Relaxed crystal structures

Pd3Te2 (R32), relaxed in r2SCAN:
{"group": "R32", "cell": {"a": 6.8, "c": 8.066}, "sites": [["Te", "6c", 0, 0, 0.2389], ["Pd", "9e", 0.7549, 0, 0.5]]}
